Relaxed crystal structures

Cr5N6 (P63/mcm), relaxed in r2SCAN:
{"group": "P6_3/mcm", "cell": {"a": 4.693, "c": 10.06}, "sites": [["Cr", "4d", "1/3", "2/3", 0], ["Cr", "6g", 0.3268, 0, 0.25], ["N", "12k", 0.3453, 0, 0.6318]]}

MnCrN2 (P4/mmm), relaxed in r2SCAN:
{"group": "P4/mmm", "cell": {"a": 2.954, "c": 4.149}, "sites": [["Cr", "1a", 0, 0, 0], ["Mn", "1d", 0.5, 0.5, 0.5], ["N", "1c", 0.5, 0.5, 0], ["N", "1b", 0, 0, 0.5]]}

FeCr3N4 (P4/mmm), relaxed in r2SCAN:
{"group": "P4/mmm", "cell": {"a": 2.942, "c": 8.321}, "sites": [["Fe", "1a", 0, 0, 0], ["Cr", "2h", 0.5, 0.5, 0.2502], ["Cr", "1b", 0, 0, 0.5], ["N", "1c", 0.5, 0.5, 0], ["N", "2g", 0, 0, 0.2526], ["N", "1d", 0.5, 0.5, 0.5]]}

FeCr7N8 (P2/m), relaxed in r2SCAN:
{"group": "P2/m", "cell": {"a": 2.896, "b": 2.976, "c": 16.591, "beta": 90.32}, "sites": [["Fe", "1a", 0, 0, 0], ["Cr", "1c", 0, 0, 0.5], ["Cr", "2m", 0.0189, 0, 0.7495], ["Cr", "2n", 0.4588, 0.5, 0.6247], ["Cr", "2n", 0.4672, 0.5, 0.8752], ["N", "1e", 0.5, 0.5, 0], ["N", "1h", 0.5, 0.5, 0.5], ["N", "2m", 0.0221, 0, 0.1269], ["N", "2m", 0.0375, 0, 0.3752], ["N", "2n", 0.4847, 0.5, 0.25]]}

CrMoN2 (P63/mmc), relaxed in r2SCAN:
{"group": "P6_3/mmc", "cell": {"a": 2.908, "c": 10.431}, "sites": [["Cr", "2a", 0, 0, 0], ["Mo", "2d", "1/3", "2/3", 0.75], ["N", "4f", "1/3", "2/3", 0.1228]]}

CoCr3N4 (P4/mmm), relaxed in r2SCAN:
{"group": "P4/mmm", "cell": {"a": 2.911, "c": 8.176}, "sites": [["Co", "1a", 0, 0, 0], ["Cr", "2h", 0.5, 0.5, 0.2445], ["Cr", "1b", 0, 0, 0.5], ["N", "1c", 0.5, 0.5, 0], ["N", "2g", 0, 0, 0.2454], ["N", "1d", 0.5, 0.5, 0.5]]}

Mn2FeCr5N8 (P4/mmm), relaxed in r2SCAN:
{"group": "P4/mmm", "cell": {"a": 2.931, "c": 16.768}, "sites": [["Fe", "1a", 0, 0, 0], ["Mn", "2h", 0.5, 0.5, 0.1262], ["Cr", "2g", 0, 0, 0.2524], ["Cr", "2h", 0.5, 0.5, 0.376], ["Cr", "1b", 0, 0, 0.5], ["N", "1c", 0.5, 0.5, 0], ["N", "2g", 0, 0, 0.1296], ["N", "2h", 0.5, 0.5, 0.252], ["N", "2g", 0, 0, 0.3764], ["N", "1d", 0.5, 0.5, 0.5]]}

MnFeCr10N12 (P4mm), relaxed in r2SCAN:
{"group": "P4mm", "cell": {"a": 2.934, "c": 24.958}, "sites": [["Fe", "1a", 0, 0, -0.0001], ["Mn", "1b", 0.5, 0.5, 0.0856], ["Cr", "1a", 0, 0, 0.1697], ["Cr", "1b", 0.5, 0.5, 0.2532], ["Cr", "1a", 0, 0, 0.3358], ["Cr", "1b", 0.5, 0.5, 0.4188], ["Cr", "1a", 0, 0, 0.5017], ["Cr", "1b", 0.5, 0.5, 0.5845], ["Cr", "1a", 0, 0, 0.6674], ["Cr", "1b", 0.5, 0.5, 0.7502], ["Cr", "1a", 0, 0, 0.8331], ["Cr", "1b", 0.5, 0.5, 0.917], ["N", "1b", 0.5, 0.5, 1.0008], ["N", "1a", 0, 0, 0.0874], ["N", "1b", 0.5, 0.5, 0.1691], ["N", "1a", 0, 0, 0.2527], ["N", "1b", 0.5, 0.5, 0.3356], ["N", "1a", 0, 0, 0.4184], ["N", "1b", 0.5, 0.5, 0.5013], ["N", "1a", 0, 0, 0.5841], ["N", "1b", 0.5, 0.5, 0.6671], ["N", "1a", 0, 0, 0.7496], ["N", "1b", 0.5, 0.5, 0.8334], ["N", "1a", 0, 0, 0.9146]]}

Mn5FeCr6N12 (P4mm), relaxed in r2SCAN:
{"group": "P4mm", "cell": {"a": 2.937, "c": 25.146}, "sites": [["Fe", "1a", 0, 0, 0], ["Mn", "1b", 0.5, 0.5, 0.0851], ["Cr", "1a", 0, 0, 0.1693], ["Mn", "1b", 0.5, 0.5, 0.2522], ["Cr", "1a", 0, 0, 0.3353], ["Mn", "1b", 0.5, 0.5, 0.4182], ["Cr", "1a", 0, 0, 0.5006], ["Mn", "1b", 0.5, 0.5, 0.5844], ["Cr", "1a", 0, 0, 0.6679], ["Mn", "1b", 0.5, 0.5, 0.7512], ["Cr", "1a", 0, 0, 0.8347], ["Cr", "1b", 0.5, 0.5, 0.9184], ["N", "1b", 0.5, 0.5, 0.0005], ["N", "1a", 0, 0, 0.0885], ["N", "1b", 0.5, 0.5, 0.1706], ["N", "1a", 0, 0, 0.2535], ["N", "1b", 0.5, 0.5, 0.3358], ["N", "1a", 0, 0, 0.4184], ["N", "1b", 0.5, 0.5, 0.5012], ["N", "1a", 0, 0, 0.584], ["N", "1b", 0.5, 0.5, 0.6675], ["N", "1a", 0, 0, 0.7495], ["N", "1b", 0.5, 0.5, 0.8334], ["N", "1a", 0, 0, 0.9144]]}

Mn5FeCr6N12 (P4/mmm), relaxed in r2SCAN:
{"group": "P4/mmm", "cell": {"a": 2.934, "c": 25.208}, "sites": [["Fe", "1a", 0, 0, 0], ["Mn", "2h", 0.5, 0.5, 0.0838], ["Cr", "2g", 0, 0, 0.1678], ["Mn", "2h", 0.5, 0.5, 0.2507], ["Cr", "2g", 0, 0, 0.3334], ["Cr", "2h", 0.5, 0.5, 0.4166], ["Mn", "1b", 0, 0, 0.5], ["N", "1c", 0.5, 0.5, 0], ["N", "2g", 0, 0, 0.0869], ["N", "2h", 0.5, 0.5, 0.1683], ["N", "2g", 0, 0, 0.251], ["N", "2h", 0.5, 0.5, 0.3348], ["N", "2g", 0, 0, 0.4161], ["N", "1d", 0.5, 0.5, 0.5]]}

Mn4FeCr7N12 (P4mm), relaxed in r2SCAN:
{"group": "P4mm", "cell": {"a": 2.93, "c": 25.219}, "sites": [["Fe", "1a", 0, 0, -0.0011], ["Mn", "1b", 0.5, 0.5, 0.0848], ["Cr", "1a", 0, 0, 0.1689], ["Mn", "1b", 0.5, 0.5, 0.2527], ["Cr", "1a", 0, 0, 0.3357], ["Mn", "1b", 0.5, 0.5, 0.4191], ["Cr", "1a", 0, 0, 0.5022], ["Mn", "1b", 0.5, 0.5, 0.5854], ["Cr", "1a", 0, 0, 0.6686], ["Cr", "1b", 0.5, 0.5, 0.7514], ["Cr", "1a", 0, 0, 0.8341], ["Cr", "1b", 0.5, 0.5, 0.9176], ["N", "1b", 0.5, 0.5, -0.0004], ["N", "1a", 0, 0, 0.0884], ["N", "1b", 0.5, 0.5, 0.172], ["N", "1a", 0, 0, 0.2537], ["N", "1b", 0.5, 0.5, 0.3356], ["N", "1a", 0, 0, 0.4191], ["N", "1b", 0.5, 0.5, 0.5022], ["N", "1a", 0, 0, 0.5843], ["N", "1b", 0.5, 0.5, 0.6678], ["N", "1a", 0, 0, 0.7495], ["N", "1b", 0.5, 0.5, 0.8333], ["N", "1a", 0, 0, 0.9141]]}

Mn5FeCr6N12 (Cmmm), relaxed in r2SCAN:
{"group": "Cmmm", "cell": {"a": 5.878, "b": 8.337, "c": 8.811}, "sites": [["Fe", "2a", 0, 0, 0], ["Mn", "2b", 0.5, 0, 0], ["Mn", "4k", 0, 0, 0.3322], ["Mn", "4l", 0, 0.5, 0.3328], ["Cr", "8m", 0.25, 0.25, 0.1652], ["Cr", "4f", 0.25, 0.25, 0.5], ["N", "8o", 0.2543, 0, 0.1678], ["N", "4h", 0.2567, 0, 0.5], ["N", "4i", 0, 0.2584, 0], ["N", "8n", 0, 0.2516, 0.3335]]}

Mn5FeCr6N12 (Cm), relaxed in r2SCAN:
{"group": "Cm", "cell": {"a": 5.081, "b": 2.972, "c": 29.257, "beta": 94.81}, "sites": [["Mn", "2a", 0, 0, 0], ["Mn", "2a", 0.1256, 0, 0.4947], ["Mn", "2a", 0.3709, 0, 0.1649], ["Mn", "2a", 0.5145, 0, 0.6601], ["Mn", "2a", 0.7487, 0, 0.3298], ["Fe", "2a", 0.6316, 0, 0.84], ["Cr", "2a", 0.0591, 0, 0.2474], ["Cr", "2a", 0.2055, 0, 0.7444], ["Cr", "2a", 0.3154, 0, 0.9174], ["Cr", "2a", 0.4378, 0, 0.4123], ["Cr", "2a", 0.6838, 0, 0.0825], ["Cr", "2a", 0.8147, 0, 0.5773], ["N", "2a", 0.0352, 0, 0.1239], ["N", "2a", 0.0854, 0, 0.3706], ["N", "2a", 0.1666, 0, 0.6202], ["N", "2a", 0.3303, 0, 0.0417], ["N", "2a", 0.411, 0, 0.2888], ["N", "2a", 0.461, 0, 0.5377], ["N", "2a", 0.5667, 0, 0.7761], ["N", "2a", 0.6687, 0, 0.9579], ["N", "2a", 0.7062, 0, 0.2065], ["N", "2a", 0.7907, 0, 0.4529], ["N", "2a", 0.8647, 0, 0.6964], ["N", "2a", 0.9642, 0, 0.8763]]}
